Relaxed structures: I-42d AgAlSe2(101) on Pnma Sb2Se3(100)

4 cells of AgAlSe2(101) on 3 of Sb2Se3(100), with [010] along [001]; the film is strained by −2.6% and −3.5% in the plane and +3.3% along its normal. The learned potential PET-MAD placed the film on the substrate, for up to three pairs of terminations. DFT then relaxed up to 6 Å on each side of the interface, with the rest of the substrate held and the rest of the film rigid, and the same atoms of each slab alone.

The interface (32 Ag, 32 Al, 48 Sb and 136 Se atoms), relaxed in r2SCAN+rVV10:
248
Lattice="0 11.6356 0 -11.9745 0 0 0 0 60.48" pbc="T T F"
Se -10.981 2.22 7.614
Se -6.989 2.22 7.614
Se -2.998 2.22 7.614
Se -8.986 5.281 8.431
Se -4.995 5.281 8.431
Se -1.004 5.281 8.431
Sb -8.989 0.526 8.486
Sb -4.997 0.526 8.486
Sb -1.006 0.526 8.486
Se -10.977 10.084 9.61
Se -6.986 10.084 9.61
Se -2.994 10.084 9.61
Sb -10.982 4.043 9.676
Sb -6.991 4.043 9.676
Sb -2.999 4.043 9.676
Sb -8.986 7.879 10.593
Sb -4.995 7.879 10.593
Sb -1.004 7.879 10.593
Se -8.983 1.492 10.864
Se -4.991 1.492 10.864
Se -1 1.492 10.864
Se -10.981 6.416 11.695
Se -6.989 6.416 11.695
Se -2.998 6.416 11.695
Sb -10.982 11.212 11.939
Sb -6.99 11.212 11.939
Sb -2.999 11.212 11.939
Se -8.981 9.385 12.764
Se -4.989 9.385 12.764
Se -0.998 9.385 12.764
Se -10.977 3.567 13.718
Se -6.985 3.567 13.718
Se -2.994 3.567 13.718
Sb -8.981 5.378 14.497
Sb -4.989 5.378 14.497
Sb -0.998 5.378 14.497
Se -8.981 0.633 14.71
Se -4.989 0.633 14.71
Se -0.998 0.633 14.71
Se -10.977 7.304 15.599
Se -6.985 7.304 15.599
Se -2.994 7.304 15.599
Sb -10.977 1.996 15.88
Sb -6.985 1.996 15.88
Sb -2.994 1.996 15.88
Sb -8.981 9.64 16.599
Sb -4.989 9.64 16.599
Sb -0.998 9.64 16.599
Se -8.981 4.331 16.879
Se -4.989 4.331 16.879
Se -0.998 4.331 16.879
Se -10.977 11.002 17.769
Se -6.985 11.002 17.769
Se -2.994 11.002 17.769
Sb -10.977 6.258 17.981
Sb -6.985 6.258 17.981
Sb -2.994 6.258 17.981
Se -8.981 8.068 18.76
Se -4.989 8.068 18.76
Se -0.998 8.068 18.76
Se -10.977 2.251 19.715
Se -6.985 2.251 19.715
Se -2.994 2.251 19.715
Sb -8.981 0.44 20.494
Sb -4.989 0.44 20.494
Sb -0.998 0.44 20.494
Se -8.981 5.184 20.706
Se -4.989 5.184 20.706
Se -0.998 5.184 20.706
Se -10.977 10.149 21.596
Se -6.985 10.149 21.596
Se -2.994 10.149 21.596
Sb -10.977 3.822 21.876
Sb -6.985 3.822 21.876
Sb -2.994 3.822 21.876
Sb -8.981 7.814 22.595
Sb -4.989 7.814 22.595
Sb -0.998 7.814 22.595
Se -8.981 1.487 22.876
Se -4.989 1.487 22.876
Se -0.998 1.487 22.876
Se -10.977 6.451 23.765
Se -6.985 6.451 23.765
Se -2.994 6.451 23.765
Sb -10.977 11.196 23.977
Sb -6.985 11.196 23.977
Sb -2.994 11.196 23.977
Se -8.981 9.385 24.757
Se -4.989 9.385 24.757
Se -0.998 9.385 24.757
Se -10.944 3.609 25.642
Se -6.963 3.593 25.74
Se -3.083 3.595 25.671
Sb -8.983 5.453 26.501
Sb -1.043 5.461 26.492
Sb -5.008 5.505 26.552
Se -5.031 0.661 26.701
Se -1.001 0.716 26.711
Se -8.963 0.615 26.776
Se -11.032 7.271 27.53
Se -6.998 7.311 27.625
Se -2.979 7.317 27.631
Sb -11.002 2.183 27.823
Sb -7.064 2.107 27.905
Sb -2.902 2.197 27.865
Sb -4.978 10.182 28.378
Sb -8.954 9.936 28.722
Sb -0.95 9.986 28.695
Se -1.014 4.171 28.764
Se -9.02 4.277 28.834
Se -4.954 4.361 28.907
Se -6.907 11.112 29.902
Se -3.051 11.084 29.93
Sb -7.04 6.202 29.983
Sb -11.039 6.416 29.977
Sb -3.055 6.302 30.056
Se -10.871 11.184 30.091
Se -0.958 8.273 30.709
Se -9.068 7.953 30.794
Se -5.015 7.751 31.133
Se -1.239 0.836 32.523
Se -7.095 3.724 32.529
Ag -10.078 10.651 32.706
Se -1.13 5.931 32.891
Se -7.599 9.72 32.896
Ag -8.575 5.599 33.113
Ag -5.631 5.968 33.121
Ag -2.928 7.782 33.069
Ag -2.591 2.797 33.195
Ag -11.939 8.369 33.33
Ag -11.835 2.507 33.998
Ag -5.842 11.147 33.968
Se -9.519 1.289 34.291
Se -3.555 9.927 34.333
Se -3.846 4.396 34.634
Se -9.785 7.186 34.587
Al -1.748 11.505 34.619
Al -7.732 2.855 34.664
Al -7.852 8.632 34.925
Al -1.783 5.527 35.096
Se -11.836 10.188 35.329
Se -5.956 7.266 35.504
Se -6.002 1.473 35.571
Se -0.015 4.189 35.939
Al -10.022 11.559 36.184
Al -4.141 2.713 36.281
Al -10.097 5.568 36.328
Al -4.086 8.558 36.251
Se -2.395 1.135 36.559
Se -8.23 4.161 36.627
Se -2.212 7.185 36.752
Se -8.303 10.049 36.771
Ag -6.337 5.747 37.63
Ag -0.223 8.782 37.565
Ag -6.326 11.544 37.662
Ag -0.621 2.465 37.91
Se -10.454 1.055 38.272
Se -4.467 3.964 38.272
Se -10.454 6.873 38.272
Se -4.467 9.782 38.272
Ag -8.602 2.812 38.89
Ag -2.615 5.721 38.89
Ag -8.602 8.63 38.89
Ag -2.615 11.539 38.89
Se -6.696 1.277 39.854
Se -0.709 4.186 39.854
Se -6.696 7.095 39.854
Se -0.709 10.004 39.854
Al -4.903 2.752 40.28
Al -10.89 5.661 40.28
Al -4.903 8.57 40.28
Al -10.89 11.479 40.28
Se -3.064 1.436 40.972
Se -9.051 4.345 40.972
Se -3.064 7.253 40.972
Se -9.051 10.162 40.972
Al -1.229 2.75 41.678
Al -7.216 5.659 41.678
Al -1.229 8.568 41.678
Al -7.216 11.477 41.678
Se -11.412 1.274 42.106
Se -5.425 4.183 42.106
Se -11.412 7.091 42.106
Se -5.425 10 42.106
Ag -9.517 2.828 43.062
Ag -3.53 5.737 43.062
Ag -9.517 8.646 43.062
Ag -3.53 11.555 43.062
Se -7.677 1.055 43.68
Se -1.69 3.964 43.68
Se -7.677 6.873 43.68
Se -1.69 9.782 43.68
Ag -5.824 2.812 44.298
Ag -11.812 5.721 44.298
Ag -5.824 8.63 44.298
Ag -11.812 11.539 44.298
Se -3.919 1.277 45.262
Se -9.906 4.186 45.262
Se -3.919 7.095 45.262
Se -9.906 10.004 45.262
Al -2.125 2.752 45.688
Al -8.113 5.661 45.688
Al -2.125 8.57 45.688
Al -8.113 11.479 45.688
Se -0.286 1.436 46.38
Se -6.274 4.345 46.38
Se -0.286 7.253 46.38
Se -6.274 10.162 46.38
Al -10.426 2.75 47.086
Al -4.439 5.659 47.086
Al -10.426 8.568 47.086
Al -4.439 11.477 47.086
Se -8.635 1.274 47.515
Se -2.647 4.183 47.515
Se -8.635 7.091 47.515
Se -2.647 10 47.515
Ag -6.684 2.782 48.489
Ag -0.697 5.691 48.489
Ag -6.684 8.6 48.489
Ag -0.697 11.509 48.489
Se -4.823 1.034 49.102
Se -10.81 3.943 49.102
Se -4.823 6.852 49.102
Se -10.81 9.761 49.102
Ag -9.177 0.11 49.776
Ag -3.19 3.019 49.776
Ag -9.177 5.928 49.776
Ag -3.19 8.836 49.776
Se -1.192 1.407 50.539
Se -7.179 4.316 50.539
Se -1.192 7.225 50.539
Se -7.179 10.134 50.539
Al -11.245 2.748 51.159
Al -5.258 5.657 51.159
Al -11.245 8.566 51.159
Al -5.258 11.475 51.159
Al -7.498 2.361 51.761
Al -1.51 5.27 51.761
Al -7.498 8.179 51.761
Al -1.51 11.088 51.761
Se -9.558 1.336 52.042
Se -3.571 4.245 52.042
Se -9.558 7.154 52.042
Se -3.571 10.062 52.042
Se -5.762 1.364 52.867
Se -11.749 4.272 52.867
Se -5.762 7.181 52.867
Se -11.749 10.09 52.867

The strained slab of I-42d AgAlSe2(101) alone (32 Ag, 32 Al and 64 Se atoms), relaxed in r2SCAN+rVV10:
128
Lattice="0 11.6356 0 -11.9745 0 0 0 0 33.6" pbc="T T F"
Se -1.28 0.596 6.642
Se -7.267 3.505 6.643
Se -1.279 6.412 6.644
Se -7.266 9.321 6.645
Ag -2.791 2.43 7.279
Ag -8.778 5.338 7.28
Ag -2.79 8.246 7.28
Ag -8.778 11.154 7.28
Ag -0.029 2.44 7.928
Ag -6.015 5.349 7.929
Ag -0.03 8.259 7.927
Ag -6.015 11.166 7.93
Se -9.666 1.4 8.623
Se -3.677 4.307 8.623
Se -9.667 7.218 8.624
Se -3.677 10.125 8.624
Al -7.717 2.81 8.85
Al -1.73 5.718 8.853
Al -7.718 8.626 8.852
Al -1.73 11.537 8.851
Se -5.924 1.447 9.666
Se -11.911 4.355 9.666
Se -5.924 7.264 9.667
Se -11.912 10.174 9.666
Al -4.044 2.73 10.372
Al -10.033 5.638 10.372
Al -4.045 8.548 10.372
Al -10.033 11.457 10.372
Se -2.239 1.263 10.774
Se -8.226 4.171 10.773
Se -2.239 7.082 10.774
Se -8.226 9.99 10.774
Ag -0.35 2.82 11.759
Ag -6.338 5.728 11.759
Ag -0.35 8.638 11.758
Ag -6.337 11.547 11.758
Se -10.457 1.055 12.363
Se -4.47 3.964 12.363
Se -10.457 6.873 12.363
Se -4.47 9.782 12.363
Ag -8.605 2.812 12.981
Ag -2.618 5.721 12.981
Ag -8.605 8.63 12.981
Ag -2.618 11.539 12.981
Se -6.699 1.277 13.945
Se -0.712 4.186 13.945
Se -6.699 7.095 13.945
Se -0.712 10.004 13.945
Al -4.906 2.752 14.371
Al -10.893 5.661 14.371
Al -4.906 8.57 14.371
Al -10.893 11.479 14.371
Se -3.067 1.436 15.063
Se -9.054 4.345 15.063
Se -3.067 7.253 15.063
Se -9.054 10.162 15.063
Al -1.232 2.75 15.769
Al -7.22 5.659 15.769
Al -1.232 8.568 15.769
Al -7.22 11.477 15.769
Se -11.415 1.274 16.198
Se -5.428 4.182 16.198
Se -11.415 7.091 16.198
Se -5.428 10 16.198
Ag -9.521 2.828 17.154
Ag -3.533 5.737 17.154
Ag -9.521 8.646 17.154
Ag -3.533 11.555 17.154
Se -7.68 1.055 17.771
Se -1.693 3.964 17.771
Se -7.68 6.873 17.771
Se -1.693 9.782 17.771
Ag -5.828 2.812 18.389
Ag -11.815 5.721 18.389
Ag -5.828 8.63 18.389
Ag -11.815 11.539 18.389
Se -3.922 1.277 19.353
Se -9.909 4.186 19.353
Se -3.922 7.095 19.353
Se -9.909 10.004 19.353
Al -2.129 2.752 19.779
Al -8.116 5.661 19.779
Al -2.129 8.57 19.779
Al -8.116 11.479 19.779
Se -0.29 1.436 20.471
Se -6.277 4.345 20.471
Se -0.29 7.253 20.471
Se -6.277 10.162 20.471
Al -10.429 2.75 21.177
Al -4.442 5.659 21.177
Al -10.429 8.568 21.177
Al -4.442 11.477 21.177
Se -8.638 1.274 21.606
Se -2.651 4.182 21.606
Se -8.638 7.091 21.606
Se -2.651 10 21.606
Ag -6.688 2.782 22.58
Ag -0.7 5.691 22.58
Ag -6.688 8.6 22.58
Ag -0.7 11.509 22.58
Se -4.826 1.034 23.193
Se -10.813 3.943 23.193
Se -4.826 6.851 23.193
Se -10.813 9.76 23.193
Ag -9.18 0.11 23.867
Ag -3.193 3.018 23.867
Ag -9.18 5.927 23.867
Ag -3.193 8.836 23.867
Se -1.195 1.407 24.631
Se -7.183 4.316 24.631
Se -1.195 7.225 24.631
Se -7.183 10.134 24.631
Al -11.248 2.748 25.25
Al -5.261 5.657 25.25
Al -11.248 8.566 25.25
Al -5.261 11.475 25.25
Al -7.501 2.361 25.852
Al -1.514 5.27 25.852
Al -7.501 8.179 25.852
Al -1.514 11.088 25.852
Se -9.561 1.336 26.133
Se -3.574 4.245 26.133
Se -9.561 7.153 26.133
Se -3.574 10.062 26.133
Se -5.765 1.363 26.958
Se -11.752 4.272 26.958
Se -5.765 7.181 26.958
Se -11.752 10.09 26.958

The interface (32 Ag, 32 Al, 48 Sb and 136 Se atoms), relaxed in r2SCAN+rVV10:
248
Lattice="0 11.6356 0 -11.9745 0 0 0 0 60.48" pbc="T T F"
Se -10.981 2.22 7.578
Se -6.989 2.22 7.578
Se -2.998 2.22 7.578
Se -8.986 5.281 8.396
Se -4.995 5.281 8.396
Se -1.004 5.281 8.396
Sb -8.989 0.526 8.451
Sb -4.997 0.526 8.451
Sb -1.006 0.526 8.451
Sb -10.982 4.043 9.64
Sb -6.991 4.043 9.64
Sb -2.999 4.043 9.64
Se -10.977 10.084 9.574
Se -6.986 10.084 9.574
Se -2.994 10.084 9.574
Sb -8.986 7.879 10.557
Sb -4.995 7.879 10.557
Sb -1.004 7.879 10.557
Se -8.983 1.492 10.829
Se -4.991 1.492 10.829
Se -1 1.492 10.829
Se -10.981 6.416 11.66
Se -6.989 6.416 11.66
Se -2.998 6.416 11.66
Sb -10.982 11.212 11.903
Sb -6.99 11.212 11.903
Sb -2.999 11.212 11.903
Se -8.981 9.385 12.728
Se -4.989 9.385 12.728
Se -0.998 9.385 12.728
Se -10.977 3.567 13.682
Se -6.985 3.567 13.682
Se -2.994 3.567 13.682
Sb -8.981 5.378 14.462
Sb -4.989 5.378 14.462
Sb -0.998 5.378 14.462
Se -8.981 0.633 14.674
Se -4.989 0.633 14.674
Se -0.998 0.633 14.674
Se -10.977 7.304 15.563
Se -6.985 7.304 15.563
Se -2.994 7.304 15.563
Sb -10.977 1.996 15.844
Sb -6.985 1.996 15.844
Sb -2.994 1.996 15.844
Sb -8.981 9.64 16.563
Sb -4.989 9.64 16.563
Sb -0.998 9.64 16.563
Se -8.981 4.331 16.844
Se -4.989 4.331 16.844
Se -0.998 4.331 16.844
Se -10.977 11.002 17.733
Se -6.985 11.002 17.733
Se -2.994 11.002 17.733
Sb -10.977 6.258 17.945
Sb -6.985 6.258 17.945
Sb -2.994 6.258 17.945
Se -8.981 8.068 18.725
Se -4.989 8.068 18.725
Se -0.998 8.068 18.725
Se -10.977 2.251 19.679
Se -6.985 2.251 19.679
Se -2.994 2.251 19.679
Sb -8.981 0.44 20.458
Sb -4.989 0.44 20.458
Sb -0.998 0.44 20.458
Se -8.981 5.184 20.67
Se -4.989 5.184 20.67
Se -0.998 5.184 20.67
Se -10.977 10.149 21.56
Se -6.985 10.149 21.56
Se -2.994 10.149 21.56
Sb -10.977 3.822 21.84
Sb -6.985 3.822 21.84
Sb -2.994 3.822 21.84
Sb -8.981 7.814 22.56
Sb -4.989 7.814 22.56
Sb -0.998 7.814 22.56
Se -8.981 1.487 22.84
Se -4.989 1.487 22.84
Se -0.998 1.487 22.84
Se -10.977 6.451 23.73
Se -6.985 6.451 23.73
Se -2.994 6.451 23.73
Sb -10.977 11.196 23.942
Sb -6.985 11.196 23.942
Sb -2.994 11.196 23.942
Se -8.981 9.385 24.721
Se -4.989 9.385 24.721
Se -0.998 9.385 24.721
Se -6.971 3.598 25.607
Se -11.071 3.582 25.665
Se -2.968 3.582 25.689
Sb -8.998 5.434 26.451
Sb -4.989 5.436 26.492
Sb -1.031 5.415 26.508
Se -5.003 0.631 26.687
Se -8.999 0.678 26.674
Se -1.027 0.662 26.658
Se -7.031 7.282 27.512
Se -10.933 7.278 27.627
Se -3.044 7.256 27.675
Sb -10.879 2.12 27.846
Sb -6.999 2.133 27.761
Sb -3.112 2.055 27.856
Sb -1.042 10.162 28.334
Se -8.978 4.17 28.726
Sb -4.984 9.743 28.728
Sb -9.038 9.823 28.674
Se -5.031 4.224 28.796
Se -1.004 4.341 28.898
Se -2.971 11.101 29.827
Se -11.082 11.058 29.862
Sb -3.025 6.113 30.004
Sb -10.935 6.192 29.977
Sb -7.056 6.453 29.98
Se -6.943 11.063 30.063
Se -8.998 8.172 30.706
Se -0.959 7.763 30.762
Se -5.082 8.04 30.765
Se -8.997 0.746 32.413
Se -2.857 3.501 32.552
Se -3.006 9.249 32.826
Al -7.106 11.088 32.791
Se -8.919 6.001 32.941
Se -5.071 0.609 33.224
Al -1.066 8.078 33.239
Se -11.077 3.445 33.52
Se -11.039 9.303 33.461
Se -5.113 6.292 33.606
Al -1.165 2.422 33.681
Al -7.092 5.189 34.071
Al -9.314 7.935 34.289
Al -9.391 1.985 34.368
Al -3.292 4.978 34.369
Al -3.489 10.88 34.375
Se -7.409 9.38 34.471
Se -1.399 6.358 34.843
Se -1.473 0.472 34.879
Se -7.37 3.132 35.053
Ag -5.234 1.581 35.63
Ag -11.387 4.815 35.748
Ag -5.627 7.809 35.725
Ag -11.411 10.514 35.696
Se -9.747 0.784 36.404
Se -3.797 3.756 36.362
Se -9.672 6.748 36.362
Se -3.815 9.609 36.385
Ag -7.799 10.582 36.815
Ag -1.912 2.006 36.941
Ag -7.875 4.888 36.888
Ag -1.929 7.834 36.929
Se -5.978 0.639 37.949
Se -11.966 3.548 37.949
Se -5.978 6.457 37.949
Se -11.966 9.366 37.949
Al -10.172 2.073 38.375
Al -4.185 4.982 38.375
Al -10.172 7.891 38.375
Al -4.185 10.8 38.375
Se -2.346 0.48 39.067
Se -8.333 3.389 39.067
Se -2.346 6.298 39.067
Se -8.333 9.207 39.067
Al -6.498 2.075 39.773
Al -0.511 4.984 39.773
Al -6.498 7.893 39.773
Al -0.511 10.801 39.773
Se -10.694 0.643 40.201
Se -4.707 3.551 40.201
Se -10.694 6.46 40.201
Se -4.707 9.369 40.201
Ag -2.812 1.997 41.157
Ag -8.799 4.906 41.157
Ag -2.812 7.815 41.157
Ag -8.799 10.724 41.157
Se -6.959 0.861 41.775
Se -0.972 3.77 41.775
Se -6.959 6.679 41.775
Se -0.972 9.588 41.775
Ag -11.094 2.013 42.393
Ag -5.107 4.921 42.393
Ag -11.094 7.83 42.393
Ag -5.107 10.739 42.393
Se -3.201 0.639 43.357
Se -9.188 3.548 43.357
Se -3.201 6.457 43.357
Se -9.188 9.366 43.357
Al -7.395 2.073 43.783
Al -1.408 4.982 43.783
Al -7.395 7.891 43.783
Al -1.408 10.8 43.783
Se -11.543 0.48 44.475
Se -5.556 3.389 44.475
Se -11.543 6.298 44.475
Se -5.556 9.207 44.475
Al -3.721 2.075 45.181
Al -9.708 4.984 45.181
Al -3.721 7.893 45.181
Al -9.708 10.801 45.181
Se -7.917 0.643 45.609
Se -1.93 3.551 45.609
Se -7.917 6.46 45.609
Se -1.93 9.369 45.609
Ag -0.035 1.997 46.565
Ag -6.022 4.906 46.565
Ag -0.035 7.815 46.565
Ag -6.022 10.724 46.565
Se -4.182 0.861 47.183
Se -10.169 3.77 47.183
Se -4.182 6.679 47.183
Se -10.169 9.588 47.183
Ag -8.317 2.013 47.801
Ag -2.329 4.921 47.801
Ag -8.317 7.83 47.801
Ag -2.329 10.739 47.801
Se -0.419 0.65 48.776
Se -6.406 3.559 48.776
Se -0.419 6.468 48.776
Se -6.406 9.377 48.776
Al -4.605 2.086 49.181
Al -10.592 4.995 49.181
Al -4.605 7.903 49.181
Al -10.592 10.812 49.181
Se -8.71 0.461 49.877
Se -2.722 3.369 49.877
Se -8.71 6.278 49.877
Se -2.722 9.187 49.877
Al -0.931 2.012 50.701
Al -6.918 4.92 50.701
Al -0.931 7.829 50.701
Al -6.918 10.738 50.701
Se -4.975 0.515 50.935
Se -10.963 3.424 50.935
Se -4.975 6.332 50.935
Se -10.963 9.241 50.935
Ag -8.621 2.375 51.612
Ag -2.634 5.284 51.612
Ag -8.621 8.193 51.612
Ag -2.634 11.101 51.612
Ag -5.862 2.395 52.282
Ag -11.85 5.304 52.282
Ag -5.862 8.213 52.282
Ag -11.85 11.122 52.282
Se -1.395 1.315 52.904
Se -7.382 4.224 52.904
Se -1.395 7.133 52.904
Se -7.382 10.042 52.904

The strained slab of I-42d AgAlSe2(101) alone (32 Ag, 32 Al and 64 Se atoms), relaxed in r2SCAN+rVV10:
128
Lattice="0 11.6356 0 -11.9745 0 0 0 0 33.6" pbc="T T F"
Se -8.847 0.54 6.644
Se -2.857 3.449 6.645
Se -8.843 6.358 6.646
Se -2.857 9.267 6.644
Se -5.049 0.556 7.455
Se -11.035 3.465 7.455
Se -5.047 6.375 7.455
Se -11.035 9.284 7.455
Al -1.125 2.441 7.744
Al -7.112 5.35 7.744
Al -1.126 8.26 7.744
Al -7.115 11.169 7.743
Al -9.347 2.066 8.354
Al -3.359 4.975 8.354
Al -9.346 7.884 8.354
Al -3.359 10.793 8.354
Se -1.419 0.477 8.952
Se -7.407 3.386 8.952
Se -1.42 6.295 8.952
Se -7.407 9.204 8.952
Ag -5.395 1.761 9.73
Ag -11.382 4.671 9.73
Ag -5.395 7.58 9.73
Ag -11.382 10.488 9.73
Se -9.785 0.876 10.401
Se -3.798 3.785 10.401
Se -9.785 6.694 10.401
Se -3.797 9.603 10.401
Ag -1.935 2.019 10.986
Ag -7.923 4.928 10.986
Ag -1.935 7.837 10.986
Ag -7.923 10.745 10.986
Se -5.975 0.629 11.999
Se -11.963 3.538 11.999
Se -5.975 6.447 11.999
Se -11.963 9.356 11.999
Al -10.169 2.063 12.425
Al -4.182 4.972 12.425
Al -10.169 7.881 12.425
Al -4.182 10.79 12.425
Se -2.343 0.471 13.117
Se -8.33 3.38 13.117
Se -2.343 6.289 13.117
Se -8.33 9.197 13.117
Al -6.495 2.065 13.822
Al -0.508 4.974 13.822
Al -6.495 7.883 13.822
Al -0.508 10.792 13.822
Se -10.691 0.633 14.251
Se -4.704 3.542 14.251
Se -10.691 6.451 14.251
Se -4.704 9.36 14.251
Ag -2.809 1.987 15.207
Ag -8.796 4.896 15.207
Ag -2.809 7.805 15.207
Ag -8.796 10.714 15.207
Se -6.956 0.851 15.825
Se -0.969 3.76 15.825
Se -6.956 6.669 15.825
Se -0.969 9.578 15.825
Ag -11.091 2.003 16.442
Ag -5.104 4.912 16.442
Ag -11.091 7.821 16.442
Ag -5.104 10.73 16.442
Se -3.198 0.629 17.407
Se -9.185 3.538 17.407
Se -3.198 6.447 17.407
Se -9.185 9.356 17.407
Al -7.392 2.063 17.833
Al -1.405 4.972 17.833
Al -7.392 7.881 17.833
Al -1.405 10.79 17.833
Se -11.54 0.471 18.525
Se -5.553 3.38 18.525
Se -11.54 6.289 18.525
Se -5.553 9.197 18.525
Al -3.718 2.065 19.23
Al -9.705 4.974 19.23
Al -3.718 7.883 19.23
Al -9.705 10.792 19.23
Se -7.914 0.633 19.659
Se -1.927 3.542 19.659
Se -7.914 6.451 19.659
Se -1.927 9.36 19.659
Ag -0.032 1.987 20.615
Ag -6.019 4.896 20.615
Ag -0.032 7.805 20.615
Ag -6.019 10.714 20.615
Se -4.179 0.851 21.233
Se -10.166 3.76 21.233
Se -4.179 6.669 21.233
Se -10.166 9.578 21.233
Ag -8.314 2.003 21.851
Ag -2.326 4.912 21.851
Ag -8.314 7.821 21.851
Ag -2.326 10.73 21.851
Se -0.416 0.64 22.826
Se -6.403 3.549 22.826
Se -0.416 6.458 22.826
Se -6.403 9.367 22.826
Al -4.602 2.076 23.23
Al -10.589 4.985 23.23
Al -4.602 7.894 23.23
Al -10.589 10.803 23.23
Se -8.706 0.451 23.927
Se -2.719 3.36 23.927
Se -8.706 6.269 23.927
Se -2.719 9.178 23.927
Al -0.928 2.002 24.751
Al -6.915 4.911 24.751
Al -0.928 7.82 24.751
Al -6.915 10.729 24.751
Se -4.972 0.505 24.984
Se -10.959 3.414 24.984
Se -4.972 6.323 24.984
Se -10.959 9.232 24.984
Ag -8.618 2.365 25.662
Ag -2.631 5.274 25.662
Ag -8.618 8.183 25.662
Ag -2.631 11.092 25.662
Ag -5.859 2.386 26.331
Ag -11.847 5.295 26.331
Ag -5.859 8.204 26.331
Ag -11.847 11.112 26.331
Se -1.392 1.305 26.954
Se -7.379 4.214 26.954
Se -1.392 7.123 26.954
Se -7.379 10.032 26.954
